Relaxed surfaces of InSbF4O2 (P21/c)

Miller indices refer to the conventional cell with roughly a = 7.7 Å, b = 5.0 Å, c = 5.3 Å, beta = 89.0°. A slab's termination, or an adsorbate's site, needn't be the most stable one. Unless it was free, the lattice is the bulk crystal's, which may come from another functional.

A (100) slab (32 F, 8 In, 16 O and 8 Sb atoms), relaxed in r2SCAN+rVV10 with the first 28 atoms held:
64
Lattice="5.363 0 0 0 9.9288 0 0 0 29.6113" pbc="T T F"
O 2.87 3.448 12.369
O 0.189 3.998 12.369
O 2.87 8.413 12.369
O 0.189 8.963 12.369
Sb 1.779 0 12.891
Sb 4.46 2.482 12.891
Sb 1.779 4.964 12.891
Sb 4.46 7.447 12.891
O 3.368 0.966 13.412
O 0.687 1.516 13.412
O 3.368 5.931 13.412
O 0.687 6.48 13.412
F 4.418 3.177 14.806
F 1.737 4.27 14.806
F 4.418 8.141 14.806
F 1.737 9.234 14.806
F 4.183 0.725 16.107
F 1.501 1.757 16.107
F 4.183 5.689 16.107
F 1.501 6.722 16.107
In 2.372 0 16.709
In 5.053 2.482 16.709
In 2.372 4.964 16.709
In 5.053 7.447 16.709
F 3.242 3.207 17.31
F 0.56 4.24 17.31
F 3.242 8.171 17.31
F 0.56 9.204 17.31
F 4.989 3.847 7.766
F 2.307 8.564 7.766
F 2.481 5.783 8.32
F 5.162 6.628 8.32
F 2.785 1.067 8.407
F 0.103 1.415 8.407
In 3.892 2.626 9.097
In 1.21 9.785 9.097
In 0.762 4.995 9.156
In 3.444 7.416 9.156
F 1.936 3.309 9.36
F 4.617 9.102 9.36
F 4.382 4.398 10.089
F 1.7 8.013 10.089
F 1.822 0.679 10.964
F 4.504 1.803 10.964
F 1.779 5.587 10.951
F 4.46 6.824 10.951
F 2.957 0.599 18.638
F 0.275 1.884 18.638
F 3.002 5.728 18.601
F 0.321 6.683 18.601
O 1.322 4.057 20.019
O 4.003 8.354 20.019
O 3.999 3.475 20.05
O 1.318 8.936 20.05
Sb 2.924 5.001 20.46
Sb 0.242 7.41 20.46
Sb 0.252 2.494 20.638
Sb 2.933 9.917 20.638
O 4.579 0.912 20.987
O 1.898 1.57 20.987
O 4.53 5.909 21.103
O 1.848 6.502 21.103
F 0.146 3.196 22.383
F 2.828 9.215 22.383

A (100) slab (16 F, 4 In, 8 O and 4 Sb atoms), relaxed in r2SCAN+rVV10:
32
Lattice="4.9644 0 0 0 5.363 0 0 0 29.6113" pbc="T T F"
F 2.371 0.471 7.464
F 0.293 3.345 7.52
In 1.378 1.928 8.211
F 4.552 0.78 9.098
F 3.003 3.28 9.094
O 1.566 1.685 10.413
O 0.981 4.311 10.585
Sb 0.026 0.569 10.987
Sb 2.576 3.295 10.999
O 4.06 2.18 11.539
O 3.462 4.907 11.536
F 0.784 0.587 12.88
F 1.89 3.185 12.918
F 3.312 0.308 14.223
F 4.347 3.009 14.198
In 0.104 1.197 14.797
In 2.586 3.856 14.815
F 1.865 2.045 15.413
F 0.829 4.745 15.388
F 4.372 1.868 16.693
F 3.267 4.466 16.731
O 0.98 0.146 18.076
O 1.578 2.873 18.073
Sb 0.094 1.758 18.613
Sb 2.508 4.484 18.624
O 3.463 0.742 19.026
O 4.048 3.368 19.198
F 0.521 1.773 20.518
F 2.069 4.273 20.514
In 3.86 3.126 21.4
F 2.775 1.708 22.092
F 4.853 4.583 22.147

A (100) slab (48 F, 12 In, 24 O and 12 Sb atoms), relaxed in r2SCAN+rVV10 with the first 36 atoms held:
96
Lattice="5.363 0 0 0 9.9288 0 0 0 37.247" pbc="T T F"
F 4.418 3.177 14.806
F 1.737 4.27 14.806
F 4.418 8.141 14.806
F 1.737 9.234 14.806
F 4.183 0.725 16.107
F 1.501 1.757 16.107
F 4.183 5.689 16.107
F 1.501 6.722 16.107
In 2.372 0 16.709
In 5.053 2.482 16.709
In 2.372 4.964 16.709
In 5.053 7.447 16.709
F 3.242 3.207 17.31
F 0.56 4.24 17.31
F 3.242 8.171 17.31
F 0.56 9.204 17.31
F 3.007 0.695 18.612
F 0.325 1.787 18.612
F 3.007 5.659 18.612
F 0.325 6.752 18.612
O 4.056 3.448 20.005
O 1.375 3.998 20.005
O 4.056 8.413 20.005
O 1.375 8.963 20.005
Sb 2.964 0 20.526
Sb 0.283 2.482 20.526
Sb 2.964 4.964 20.526
Sb 0.283 7.447 20.526
O 4.554 0.966 21.048
O 1.873 1.516 21.048
O 4.554 5.931 21.048
O 1.873 6.48 21.048
F 0.241 3.177 22.441
F 2.922 4.27 22.441
F 0.241 8.141 22.441
F 2.922 9.234 22.441
F 4.999 3.849 7.754
F 2.318 8.562 7.754
F 2.508 5.781 8.301
F 5.19 6.63 8.301
F 2.818 1.058 8.411
F 0.137 1.424 8.411
In 3.918 2.625 9.097
In 0.787 4.993 9.13
In 3.468 7.418 9.13
In 1.237 9.786 9.097
F 1.963 3.31 9.333
F 4.645 9.101 9.333
F 4.422 4.392 10.091
F 1.741 8.019 10.091
F 1.779 5.564 10.936
F 4.461 6.847 10.936
F 1.838 0.681 10.965
F 4.52 1.801 10.965
O 2.855 3.422 12.364
O 0.187 3.994 12.415
O 2.869 8.417 12.415
O 0.173 8.989 12.364
Sb 1.775 0.006 12.893
Sb 4.457 2.476 12.893
Sb 1.786 4.955 12.883
Sb 4.468 7.456 12.883
O 3.37 0.964 13.415
O 0.688 1.518 13.415
O 3.387 5.917 13.374
O 0.705 6.494 13.374
F 0.032 5.685 23.734
F 2.713 6.726 23.734
F 0.016 0.728 23.762
F 2.698 1.754 23.762
In 3.58 4.957 24.302
In 0.899 7.454 24.302
In 3.572 0.002 24.384
In 0.891 2.48 24.384
F 1.77 4.26 24.928
F 4.452 8.151 24.928
F 4.444 3.23 24.973
F 1.763 9.181 24.973
F 4.176 5.713 26.222
F 1.495 6.698 26.222
F 4.153 0.61 26.298
F 1.472 1.873 26.298
O 5.181 3.464 27.701
O 2.502 4.048 27.665
O 5.183 8.363 27.665
O 2.5 8.947 27.701
Sb 4.106 4.999 28.081
Sb 1.425 7.412 28.081
Sb 1.435 2.494 28.303
Sb 4.117 9.917 28.303
O 0.4 0.913 28.652
O 3.081 1.569 28.652
O 0.351 5.908 28.719
O 3.033 6.503 28.719
F 1.329 3.203 30.043
F 4.011 9.208 30.043
